Relaxed structures from a DFT study of P on Si's site at the quadruple Shockley stacking fault (4,4) on (0001) in SiC (P63mc); 4H polytype

They can include metastable forms, forms that only their symmetry keeps from distorting, and reference structures, such as a clean host or a free molecule. Many lattices were held, and may come from another functional. Learned potentials proposed many of the starting structures, and made any amorphous part.

A periodic cell with the fault and a point defect at one site (144 C, 1 P and 143 Si atoms, charge +1), relaxed in r2SCAN:
288
Lattice="9.2277 -5.3276 0 0 10.6552 0 0 0 30.1986" pbc="T T T"
Si 4.615 -2.664 0.009
Si 7.691 -2.664 0.009
Si 0.001 0 0.009
Si 3.077 0 0.009
Si 6.153 0 0.008
Si 1.539 2.664 0.009
Si 4.615 2.664 0.009
Si 7.691 2.664 0.009
Si 0.001 5.328 0.009
Si 3.077 5.328 0.008
Si 6.153 5.328 0.009
Si 1.539 7.992 0.009
C 4.615 -2.664 1.898
C 7.691 -2.664 1.898
C 0.001 0 1.899
C 3.076 0 1.898
C 6.152 0 1.898
C 1.538 2.664 1.898
C 4.614 2.664 1.898
C 7.69 2.664 1.899
C 0.001 5.328 1.898
C 3.077 5.328 1.898
C 6.153 5.327 1.898
C 1.539 7.991 1.898
Si 6.153 -3.552 2.525
Si 1.539 -0.888 2.526
Si 4.615 -0.888 2.525
Si 7.69 -0.888 2.525
Si 0.001 1.776 2.526
Si 3.077 1.776 2.525
Si 6.152 1.776 2.525
Si 1.539 4.44 2.525
Si 4.614 4.439 2.525
Si 7.69 4.44 2.526
Si 0.001 7.103 2.525
Si 3.077 7.103 2.525
C 6.152 -3.552 4.41
C 1.538 -0.888 4.411
C 4.614 -0.888 4.41
C 7.69 -0.888 4.411
C 0 1.776 4.411
C 3.076 1.776 4.411
C 6.152 1.775 4.411
C 1.538 4.439 4.41
C 4.614 4.439 4.411
C 7.69 4.439 4.411
C 0 7.103 4.411
C 3.076 7.103 4.411
Si 7.69 -4.44 5.042
Si 3.076 -1.776 5.042
Si 6.152 -1.776 5.042
Si 1.538 0.888 5.042
Si 4.614 0.888 5.042
Si 7.69 0.888 5.042
Si 0 3.552 5.042
Si 3.076 3.551 5.042
Si 6.152 3.551 5.042
Si 1.538 6.215 5.042
Si 4.614 6.215 5.042
Si 0 8.879 5.042
C 7.69 -4.44 6.936
C 3.076 -1.777 6.936
C 6.152 -1.777 6.936
C 1.538 0.887 6.936
C 4.614 0.887 6.936
C 7.69 0.887 6.936
C 0 3.551 6.936
C 3.076 3.551 6.936
C 6.152 3.551 6.936
C 1.538 6.215 6.936
C 4.614 6.215 6.936
C 0 8.879 6.936
Si 6.152 -3.552 7.559
Si 1.538 -0.889 7.559
Si 4.614 -0.889 7.559
Si 7.69 -0.888 7.559
Si 0 1.775 7.559
Si 3.076 1.775 7.559
Si 6.152 1.775 7.559
Si 1.538 4.439 7.559
Si 4.614 4.439 7.559
Si 7.69 4.439 7.559
Si 0 7.103 7.559
Si 3.076 7.103 7.559
C 6.152 -3.553 9.449
C 1.538 -0.889 9.449
C 4.614 -0.889 9.449
C 7.69 -0.889 9.449
C 0 1.775 9.449
C 3.076 1.775 9.449
C 6.151 1.775 9.449
C 1.538 4.439 9.449
C 4.613 4.439 9.45
C 7.689 4.439 9.449
C 0 7.103 9.449
C 3.076 7.102 9.449
Si 7.69 -2.664 10.072
Si 0 -0.001 10.071
Si 3.076 -0.001 10.072
Si 6.152 -0.001 10.073
Si 1.538 2.663 10.072
Si 4.613 2.663 10.072
Si 7.689 2.663 10.072
Si 0 5.327 10.072
Si 3.076 5.327 10.073
Si 6.151 5.327 10.072
Si 1.538 7.99 10.072
Si 4.614 7.99 10.072
C 7.69 -2.665 11.965
C 3.076 -0.002 11.965
C 6.152 -0.001 11.967
C 1.538 2.663 11.965
C 4.613 2.662 11.965
C 7.689 2.663 11.965
C 0 5.327 11.965
C 3.076 5.326 11.967
C 6.152 5.326 11.965
C 1.538 7.99 11.965
C 4.614 7.99 11.965
C 0 10.654 11.964
Si 6.152 -1.778 12.586
Si 1.538 0.887 12.583
Si 4.613 0.887 12.586
Si 7.69 0.887 12.586
Si 3.075 3.55 12.586
Si 0 3.551 12.584
Si 6.151 3.55 12.584
Si 1.537 6.215 12.586
Si 4.615 6.214 12.586
Si 7.69 6.214 12.583
Si 0 8.878 12.583
Si 3.077 8.878 12.584
C 6.153 -1.779 14.481
C 1.537 0.886 14.478
C 4.612 0.886 14.481
C 7.69 0.888 14.481
C 3.075 3.549 14.481
C 6.151 3.55 14.478
C 0 3.551 14.478
C 1.537 6.216 14.481
C 4.615 6.214 14.482
C 7.691 6.214 14.478
C 0 8.879 14.478
C 3.077 8.877 14.478
Si 4.615 -0.89 15.103
Si 7.69 -0.888 15.104
Si 0 1.776 15.097
Si 3.073 1.773 15.105
Si 6.151 1.774 15.104
Si 1.538 4.439 15.103
Si 4.613 4.437 15.104
Si 7.689 4.438 15.097
Si 0 7.105 15.105
Si 3.077 7.102 15.104
Si 6.155 7.1 15.105
Si 1.539 9.765 15.097
C 4.616 -0.892 17.002
C 7.691 -0.886 17.003
C 0 1.777 17
C 3.069 1.77 17.013
C 6.149 1.774 17.002
C 1.537 4.442 17.002
C 4.612 4.436 17.002
C 7.688 4.437 17
C 0 7.111 17.013
C 3.08 7.102 17.002
C 6.16 7.098 17.013
C 1.54 9.765 17
Si 7.701 -4.447 17.607
Si 3.081 -1.78 17.619
Si 6.156 -1.777 17.621
Si 1.528 0.881 17.607
Si 4.612 0.883 17.621
Si 7.688 0.89 17.621
Si 6.147 3.548 17.619
Si 0.001 3.556 17.619
Si 3.072 3.551 17.621
Si 1.541 6.218 17.621
Si 4.616 6.211 17.621
Si 0 8.89 17.607
C 7.744 -4.471 19.533
C 3.081 -1.779 19.511
C 6.161 -1.786 19.511
C 1.486 0.856 19.532
C 4.603 0.884 19.511
C 7.694 0.899 19.511
C 3.068 3.542 19.511
C 6.148 3.548 19.511
C 0.001 3.556 19.511
C 1.535 6.227 19.511
C 4.627 6.211 19.511
C 0.001 8.94 19.533
Si 4.621 -2.669 20.143
Si 7.702 -2.653 20.15
P 0.001 -0.001 20.139
Si 3.081 -0.017 20.15
Si 6.153 -0.001 20.143
Si 1.527 2.675 20.15
Si 4.608 2.659 20.143
Si 0.001 5.334 20.143
Si 3.077 5.327 20.143
Si 6.148 5.311 20.15
Si 7.674 2.667 20.15
Si 1.555 7.994 20.15
C 4.615 -2.665 22.025
C 7.689 -2.664 22.025
C 0.001 0 21.959
C 3.078 0 22.025
C 6.153 0 22.024
C 1.54 2.664 22.025
C 4.614 2.663 22.025
C 7.69 2.662 22.026
C 0.001 5.328 22.025
C 3.077 5.327 22.024
C 6.151 5.327 22.025
C 1.539 7.99 22.026
Si 1.553 -0.897 22.649
Si 0.001 1.793 22.649
Si 7.676 4.431 22.649
Si 6.15 -3.551 22.659
Si 4.619 -0.89 22.659
Si 7.69 -0.884 22.659
Si 3.079 1.777 22.659
Si 6.149 1.773 22.659
Si 1.539 4.443 22.659
Si 4.611 4.437 22.659
Si 0.001 7.1 22.659
Si 3.08 7.101 22.659
C 6.152 -3.552 24.537
C 1.532 -0.884 24.525
C 4.614 -0.887 24.537
C 7.69 -0.889 24.537
C 0.001 1.767 24.525
C 3.077 1.776 24.537
C 6.153 1.776 24.537
C 1.539 4.439 24.537
C 4.615 4.44 24.537
C 7.698 4.443 24.525
C 0.001 7.103 24.537
C 3.076 7.103 24.537
Si 7.689 -4.439 25.172
Si 3.076 -1.776 25.171
Si 6.152 -1.776 25.175
Si 1.54 0.888 25.172
Si 4.615 0.888 25.175
Si 7.691 0.887 25.175
Si 0.001 3.551 25.17
Si 3.077 3.552 25.175
Si 6.153 3.552 25.17
Si 1.539 6.215 25.175
Si 4.614 6.216 25.175
Si 0.001 8.878 25.172
C 7.691 -4.44 27.058
C 3.074 -1.774 27.057
C 6.152 -1.776 27.061
C 1.539 0.888 27.057
C 4.615 0.889 27.061
C 7.691 0.887 27.061
C 0.001 3.549 27.057
C 3.078 3.552 27.061
C 6.155 3.553 27.057
C 1.538 6.215 27.061
C 4.615 6.216 27.061
C 0.001 8.88 27.058
Si 6.153 -3.552 27.691
Si 1.538 -0.887 27.69
Si 4.614 -0.887 27.69
Si 7.691 -0.889 27.69
Si 0.001 1.775 27.69
Si 3.077 1.776 27.691
Si 6.154 1.776 27.69
Si 1.539 4.439 27.69
Si 4.616 4.44 27.69
Si 7.692 4.44 27.69
Si 0.001 7.103 27.691
Si 3.076 7.104 27.69
C 6.153 -3.552 29.572
C 1.539 -0.888 29.571
C 4.614 -0.888 29.571
C 7.691 -0.888 29.571
C 0.001 1.776 29.571
C 3.076 1.776 29.572
C 6.153 1.777 29.571
C 1.538 4.439 29.571
C 4.615 4.44 29.571
C 7.691 4.44 29.571
C 0.001 7.104 29.572
C 3.077 7.104 29.571

A periodic cell with the fault and a point defect at one site (144 C, 1 P and 143 Si atoms, charge +1), relaxed in r2SCAN:
288
Lattice="9.2277 -5.3276 0 0 10.6552 0 0 0 30.1986" pbc="T T T"
Si 4.614 -2.663 0.004
Si 7.691 -2.663 0.004
Si 6.155 -0.001 0.005
Si 7.69 2.664 0.004
Si 0.001 5.326 0.004
Si 3.077 5.33 0.005
Si 6.153 5.326 0.004
Si 9.227 5.326 0.005
Si 1.54 7.992 0.004
C 4.61 -2.652 1.9
C 7.703 -2.666 1.9
C 6.157 -0.003 1.901
C 3.077 0.063 1.922
C 1.593 2.632 1.922
C 4.56 2.632 1.921
C 7.677 2.661 1.9
C 0.009 5.317 1.9
C 3.077 5.333 1.901
C 6.144 5.317 1.9
C 9.224 5.325 1.901
C 1.543 8.004 1.9
Si 6.152 -3.552 2.528
Si 9.223 -3.568 2.537
Si 4.631 -0.884 2.536
Si 7.697 -0.892 2.53
P 3.077 1.776 2.528
Si 6.157 1.76 2.537
Si 7.684 4.436 2.53
Si 1.55 4.452 2.537
Si 4.603 4.452 2.537
Si 0.001 7.103 2.527
Si 3.077 7.11 2.53
Si 1.522 9.771 2.536
C 3.076 1.776 4.346
C 6.152 -3.552 4.409
C 4.614 -0.889 4.411
C 7.691 -0.889 4.411
C -0.001 1.776 4.411
C 6.153 1.776 4.411
C 1.538 4.44 4.411
C 4.615 4.44 4.411
C 7.689 4.439 4.411
C 0 7.103 4.409
C 3.076 7.104 4.411
C 1.538 9.766 4.411
Si 6.156 -1.778 5.05
Si 1.524 0.879 5.041
Si 4.629 0.879 5.041
Si 7.694 0.886 5.05
Si 9.224 3.549 5.05
Si 3.076 3.569 5.041
Si 1.538 6.22 5.05
Si 4.614 6.22 5.05
Si 7.686 6.213 5.05
Si 9.226 -1.775 5.05
Si 6.154 3.553 5.05
Si 3.076 8.877 5.05
C 7.69 -4.44 6.934
C 6.151 -1.776 6.934
C 1.544 0.891 6.923
C 4.608 0.891 6.923
C 7.689 0.888 6.934
C 3.076 3.544 6.923
C -0.001 3.552 6.933
C 6.152 3.552 6.933
C 1.538 6.214 6.934
C 4.614 6.215 6.934
C 0 8.88 6.934
C 3.076 8.878 6.933
Si 6.152 -3.552 7.567
Si 1.539 -0.889 7.563
Si 4.612 -0.889 7.563
Si 7.689 -0.888 7.567
Si 0 1.777 7.563
Si 3.076 1.776 7.565
Si 6.152 1.777 7.563
Si 1.537 4.438 7.563
Si 4.615 4.439 7.563
Si 7.69 4.44 7.567
Si 0 7.103 7.567
Si 3.076 7.102 7.567
C 6.151 -3.552 9.446
C 1.538 -0.887 9.443
C 4.613 -0.887 9.443
C 7.69 -0.889 9.446
C 0.001 1.775 9.443
C 3.075 1.776 9.443
C 6.15 1.775 9.443
C 1.539 4.438 9.443
C 4.612 4.438 9.443
C 7.689 4.439 9.446
C 0 7.103 9.446
C 3.075 7.104 9.446
Si 4.613 -2.664 10.077
Si 7.69 -2.665 10.077
Si -0.001 -0.001 10.078
Si 3.075 0 10.077
Si 6.152 -0.001 10.078
Si 1.538 2.663 10.077
Si 4.613 2.663 10.077
Si 7.689 2.663 10.077
Si 0 5.327 10.077
Si 3.075 5.327 10.078
Si 6.151 5.327 10.077
Si 1.537 7.992 10.077
C 4.613 -2.664 11.96
C 7.689 -2.665 11.96
C 3.075 0 11.959
C 6.151 -0.001 11.96
C 1.537 2.663 11.959
C 4.613 2.663 11.959
C 7.688 2.663 11.96
C 0 5.327 11.96
C 3.075 5.327 11.96
C 6.15 5.327 11.96
C 9.227 5.327 11.96
C 1.537 7.992 11.96
Si 3.075 -1.776 12.59
Si 6.151 -1.776 12.59
Si 1.537 0.887 12.59
Si 4.613 0.887 12.59
Si 7.689 0.887 12.59
Si -0.001 3.551 12.59
Si 3.075 3.551 12.59
Si 6.15 3.551 12.59
Si 9.226 3.551 12.59
Si 1.537 6.215 12.59
Si 4.613 6.215 12.59
Si 7.689 6.215 12.59
C 3.075 -1.776 14.473
C 6.151 -1.776 14.474
C 1.537 0.887 14.473
C 4.613 0.887 14.473
C 7.689 0.887 14.473
C -0.001 3.551 14.473
C 3.075 3.551 14.474
C 6.15 3.551 14.473
C 9.226 3.551 14.473
C 1.537 6.215 14.474
C 4.613 6.215 14.473
C 7.689 6.215 14.474
Si 9.227 -3.552 15.107
Si 4.613 -0.888 15.107
Si 7.689 -0.889 15.107
Si 3.075 1.775 15.107
Si 6.151 1.775 15.107
Si 9.227 1.775 15.107
Si 1.537 4.439 15.107
Si 4.613 4.439 15.107
Si 7.688 4.439 15.107
Si 3.075 7.103 15.107
Si 6.151 7.103 15.107
Si 1.537 9.767 15.107
C 6.151 -3.552 16.999
C 9.227 -3.552 16.999
C 1.537 -0.888 16.998
C 4.613 -0.888 16.998
C 7.689 -0.888 16.999
C 3.075 1.775 16.998
C 6.151 1.775 16.998
C 9.227 1.776 16.999
C 1.537 4.439 16.999
C 4.613 4.439 16.999
C 7.689 4.439 16.999
C 3.075 7.103 16.998
Si 7.689 -4.44 17.623
Si 3.075 -1.776 17.623
Si 6.151 -1.776 17.623
Si 1.537 0.888 17.623
Si 4.613 0.888 17.623
Si 7.689 0.888 17.623
Si -0.001 3.551 17.623
Si 3.075 3.551 17.623
Si 6.151 3.551 17.623
Si 9.227 3.551 17.623
Si 1.537 6.215 17.623
Si 4.613 6.215 17.623
C 7.689 -4.44 19.512
C 3.076 -1.776 19.512
C 6.151 -1.776 19.512
C 1.538 0.888 19.511
C 4.613 0.888 19.512
C 7.689 0.888 19.511
C -0.001 3.552 19.512
C 3.075 3.552 19.512
C 6.152 3.552 19.512
C 1.537 6.215 19.512
C 4.613 6.215 19.511
C 0 8.879 19.512
Si 4.613 -2.664 20.137
Si 7.689 -2.664 20.137
Si 0 0 20.137
Si 3.075 0 20.136
Si 6.151 0 20.137
Si 1.537 2.664 20.136
Si 4.614 2.664 20.136
Si 7.69 2.664 20.137
Si -0.001 5.328 20.137
Si 3.076 5.328 20.136
Si 6.152 5.328 20.137
Si 1.538 7.991 20.137
C 4.614 -2.664 22.028
C 7.69 -2.664 22.028
C 0 0 22.027
C 3.076 0 22.027
C 6.152 0 22.027
C 1.538 2.664 22.027
C 4.614 2.664 22.027
C 7.69 2.664 22.028
C 0 5.328 22.028
C 3.076 5.327 22.027
C 6.152 5.328 22.028
C 1.538 7.991 22.028
Si 1.538 -0.888 22.649
Si 4.614 -0.888 22.649
Si 7.69 -0.888 22.65
Si 0 1.776 22.649
Si 3.076 1.776 22.649
Si 6.152 1.776 22.649
Si 1.538 4.44 22.649
Si 4.614 4.44 22.649
Si 3.076 7.103 22.65
Si 6.152 -3.552 22.65
Si 7.69 4.44 22.65
Si 0 7.103 22.65
C 6.152 -3.552 24.543
C 1.539 -0.888 24.542
C 4.614 -0.888 24.542
C 7.69 -0.888 24.543
C 0 1.776 24.542
C 3.076 1.776 24.541
C 6.153 1.776 24.542
C 1.538 4.44 24.542
C 4.615 4.44 24.542
C 7.691 4.44 24.543
C 0.001 7.104 24.543
C 3.077 7.103 24.543
Si 7.691 -4.439 25.168
Si 3.077 -1.776 25.167
Si 6.152 -1.776 25.168
Si 1.538 0.888 25.165
Si 4.615 0.888 25.165
Si 7.69 0.888 25.168
Si 0 3.552 25.167
Si 3.076 3.552 25.165
Si 6.153 3.552 25.167
Si 1.538 6.215 25.168
Si 4.615 6.215 25.168
Si 0.001 8.879 25.168
C 7.691 -4.439 27.068
C 3.077 -1.776 27.067
C 6.151 -1.776 27.068
C 1.538 0.888 27.064
C 4.615 0.888 27.065
C 7.69 0.889 27.068
C 0 3.552 27.067
C 3.077 3.552 27.065
C 6.153 3.552 27.067
C 1.538 6.214 27.068
C 4.615 6.214 27.068
C 0.002 8.88 27.068
Si 6.152 -3.552 27.685
Si 1.54 -0.888 27.683
Si 4.613 -0.888 27.683
Si 7.69 -0.888 27.684
Si 0.002 1.777 27.683
Si 3.077 1.776 27.671
Si 6.152 1.777 27.683
Si 1.538 4.438 27.683
Si 4.615 4.438 27.683
Si 7.691 4.44 27.684
Si 0.001 7.103 27.685
Si 3.077 7.103 27.684
C 6.153 -3.552 29.579
C 1.541 -0.885 29.582
C 4.612 -0.885 29.582
C 7.691 -0.888 29.577
C 0.004 1.777 29.582
C 3.077 1.776 29.566
C 6.149 1.777 29.582
C 1.54 4.436 29.582
C 4.613 4.436 29.582
C 7.691 4.44 29.577
C 0.001 7.103 29.579
C 3.077 7.103 29.577
Si 3.077 0.01 30.189
Si 1.547 2.659 30.189
Si 4.606 2.659 30.189

A periodic cell with the fault and a point defect at one site (144 C, 1 P and 143 Si atoms, charge +1), relaxed in r2SCAN:
288
Lattice="9.2277 -5.3276 0 0 10.6552 0 0 0 30.1986" pbc="T T T"
Si 4.607 -2.66 0.013
Si 7.673 -2.668 0.02
P 0 0.001 0.005
Si 3.08 0.017 0.019
Si 6.152 0 0.012
Si 1.555 2.66 0.019
Si 4.621 2.668 0.012
Si 7.702 2.652 0.019
Si 0 5.32 0.012
Si 3.076 5.328 0.012
Si 6.147 5.345 0.019
Si 1.525 7.979 0.019
C 0 0.001 1.834
C 4.613 -2.663 1.9
C 7.687 -2.663 1.901
C 3.077 0.003 1.901
C 6.152 0.001 1.899
C 1.541 2.664 1.901
C 4.614 2.665 1.9
C 7.691 2.662 1.901
C 0 5.327 1.9
C 3.076 5.328 1.899
C 6.151 5.33 1.9
C 1.536 7.99 1.901
Si 6.148 -3.549 2.536
Si 1.552 -0.896 2.522
Si 4.617 -0.889 2.532
Si 7.689 -0.884 2.532
Si 0 1.793 2.522
Si 3.079 1.778 2.536
Si 6.149 1.774 2.532
Si 1.539 4.444 2.532
Si 4.61 4.439 2.532
Si 7.675 4.432 2.522
Si 0 7.1 2.536
Si 3.078 7.102 2.532
C 6.151 -3.551 4.412
C 1.531 -0.883 4.397
C 4.613 -0.886 4.41
C 7.689 -0.888 4.41
C 0 1.769 4.398
C 3.077 1.777 4.411
C 6.153 1.777 4.41
C 1.539 4.439 4.41
C 4.614 4.441 4.41
C 7.697 4.444 4.397
C 0 7.103 4.412
C 3.075 7.104 4.41
Si 7.689 -4.438 5.045
Si 3.075 -1.775 5.044
Si 6.151 -1.775 5.05
Si 1.539 0.889 5.045
Si 4.615 0.889 5.05
Si 7.69 0.888 5.05
Si 0 3.552 5.044
Si 3.077 3.553 5.05
Si 6.153 3.553 5.044
Si 1.538 6.215 5.05
Si 4.613 6.217 5.05
Si 0 8.879 5.045
C 7.691 -4.439 6.931
C 3.074 -1.774 6.93
C 6.151 -1.775 6.935
C 1.538 0.888 6.931
C 4.614 0.889 6.935
C 7.69 0.888 6.935
C 0 3.55 6.93
C 3.077 3.553 6.935
C 6.154 3.554 6.931
C 1.538 6.216 6.934
C 4.614 6.217 6.935
C 0 8.881 6.931
Si 6.152 -3.551 7.564
Si 1.537 -0.887 7.564
Si 4.613 -0.887 7.564
Si 7.69 -0.888 7.564
Si 0 1.776 7.564
Si 3.076 1.777 7.565
Si 6.153 1.777 7.564
Si 1.538 4.44 7.564
Si 4.615 4.441 7.564
Si 7.691 4.441 7.564
Si 0 7.104 7.565
Si 3.075 7.105 7.564
C 6.153 -3.551 9.446
C 1.538 -0.887 9.445
C 4.614 -0.887 9.446
C 7.691 -0.888 9.446
C 0 1.776 9.445
C 3.076 1.776 9.446
C 6.152 1.777 9.446
C 1.538 4.44 9.446
C 4.615 4.44 9.446
C 7.69 4.441 9.446
C 0 7.105 9.446
C 3.076 7.105 9.446
Si 4.614 -2.663 10.077
Si 7.69 -2.663 10.077
Si 0 0.001 10.077
Si 3.076 0.001 10.077
Si 6.152 0.001 10.076
Si 1.538 2.664 10.077
Si 4.614 2.665 10.077
Si 7.69 2.665 10.077
Si 0 5.328 10.077
Si 3.076 5.328 10.076
Si 6.152 5.328 10.077
Si 1.538 7.992 10.077
C 4.615 -2.663 11.961
C 7.69 -2.663 11.961
C 0.001 0.001 11.961
C 3.076 0.001 11.961
C 6.152 0.001 11.961
C 1.538 2.664 11.961
C 4.614 2.665 11.961
C 7.69 2.665 11.961
C 0.001 5.328 11.961
C 3.077 5.328 11.961
C 6.153 5.328 11.961
C 1.539 7.992 11.961
Si 7.69 -4.439 12.589
Si 3.077 -1.775 12.589
Si 6.152 -1.775 12.589
Si 1.539 0.889 12.589
Si 4.614 0.889 12.589
Si 7.69 0.889 12.589
Si 0.001 3.553 12.589
Si 3.076 3.552 12.589
Si 6.152 3.552 12.589
Si 1.539 6.216 12.589
Si 4.614 6.216 12.589
Si 0.001 8.88 12.589
C 7.691 -4.439 14.475
C 3.077 -1.775 14.475
C 6.153 -1.775 14.475
C 1.539 0.889 14.475
C 4.615 0.889 14.475
C 7.691 0.889 14.475
C 0.001 3.552 14.475
C 3.077 3.552 14.475
C 6.153 3.552 14.475
C 1.539 6.216 14.475
C 4.615 6.216 14.475
C 0.001 8.88 14.475
Si 6.153 -3.551 15.106
Si 1.539 -0.887 15.106
Si 4.615 -0.887 15.106
Si 7.691 -0.887 15.106
Si 0.001 1.777 15.106
Si 3.077 1.776 15.106
Si 6.153 1.777 15.106
Si 1.539 4.44 15.106
Si 4.615 4.44 15.106
Si 7.691 4.44 15.106
Si 0.001 7.104 15.106
Si 3.077 7.104 15.106
C 6.153 -3.551 17
C 1.539 -0.888 17
C 4.615 -0.887 16.999
C 7.691 -0.888 17
C 0.001 1.776 16.999
C 3.077 1.776 17
C 6.153 1.776 16.999
C 1.539 4.44 16.999
C 4.615 4.44 17
C 7.691 4.44 16.999
C 0.001 7.104 17
C 3.077 7.104 17
Si 7.691 -4.439 17.622
Si 3.077 -1.775 17.622
Si 6.153 -1.775 17.622
Si 1.539 0.888 17.622
Si 4.615 0.888 17.622
Si 7.691 0.888 17.622
Si 0.001 3.552 17.622
Si 3.077 3.552 17.622
Si 6.153 3.552 17.622
Si 1.539 6.216 17.622
Si 4.615 6.216 17.622
Si 0.001 8.88 17.622
C 7.691 -4.439 19.512
C 3.077 -1.776 19.512
C 6.153 -1.776 19.513
C 1.539 0.888 19.512
C 4.615 0.888 19.513
C 7.691 0.888 19.513
C 0.001 3.552 19.512
C 3.077 3.552 19.513
C 6.153 3.552 19.512
C 1.539 6.216 19.513
C 4.615 6.216 19.513
C 0.001 8.879 19.512
Si 4.615 -2.664 20.135
Si 7.691 -2.663 20.135
Si 0.001 0 20.134
Si 3.077 0 20.135
Si 6.153 0 20.136
Si 1.539 2.664 20.135
Si 4.615 2.664 20.135
Si 7.691 2.664 20.135
Si 0.001 5.328 20.135
Si 3.077 5.328 20.136
Si 6.153 5.328 20.135
Si 1.539 7.991 20.135
C 4.614 -2.663 22.028
C 7.69 -2.664 22.028
C 0.001 0 22.027
C 3.077 0 22.028
C 6.152 0 22.03
C 1.539 2.664 22.028
C 4.615 2.664 22.028
C 7.69 2.664 22.028
C 0.001 5.327 22.028
C 3.077 5.328 22.03
C 6.152 5.328 22.028
C 1.539 7.991 22.028
Si 6.152 -3.551 22.647
Si 1.539 -0.888 22.646
Si 4.614 -0.888 22.649
Si 7.691 -0.888 22.649
Si 0.001 1.776 22.646
Si 3.077 1.776 22.647
Si 6.153 1.777 22.649
Si 1.538 4.439 22.649
Si 4.615 4.44 22.649
Si 7.69 4.44 22.646
Si 0.001 7.103 22.647
Si 3.076 7.104 22.649
C 6.151 -3.551 24.541
C 1.538 -0.887 24.541
C 4.613 -0.888 24.544
C 7.691 -0.889 24.544
C 0 1.775 24.541
C 3.077 1.777 24.541
C 6.153 1.777 24.544
C 1.538 4.438 24.544
C 4.616 4.44 24.544
C 7.691 4.44 24.541
C 0 7.103 24.541
C 3.075 7.105 24.545
Si 7.689 -4.439 25.16
Si 3.074 -1.774 25.168
Si 6.151 -1.775 25.167
Si 1.539 0.889 25.16
Si 4.615 0.889 25.167
Si 7.69 0.887 25.167
Si 0 3.549 25.168
Si 3.077 3.552 25.167
Si 6.155 3.554 25.168
Si 1.538 6.215 25.167
Si 4.613 6.217 25.167
Si 0 8.878 25.16
C 7.688 -4.438 27.063
C 3.069 -1.771 27.076
C 6.149 -1.775 27.066
C 1.54 0.889 27.063
C 4.616 0.891 27.066
C 7.691 0.885 27.066
C 0 3.543 27.076
C 3.079 3.553 27.066
C 6.159 3.556 27.076
C 1.537 6.213 27.066
C 4.612 6.218 27.066
C 0 8.877 27.063
Si 6.147 -3.549 27.682
Si 1.528 -0.882 27.669
Si 4.612 -0.884 27.684
Si 7.688 -0.891 27.685
Si 0 1.765 27.669
Si 3.081 1.779 27.682
Si 6.156 1.776 27.684
Si 1.54 4.436 27.684
Si 4.616 4.444 27.684
Si 7.7 4.446 27.669
Si 0 7.098 27.682
Si 3.072 7.104 27.684
C 6.147 -3.549 29.573
C 1.485 -0.857 29.594
C 4.601 -0.884 29.574
C 7.693 -0.9 29.574
C 0 1.715 29.594
C 3.08 1.779 29.573
C 6.161 1.785 29.574
C 1.535 4.428 29.574
C 4.626 4.443 29.574
C 7.743 4.471 29.594
C 0 7.099 29.573
C 3.067 7.113 29.574
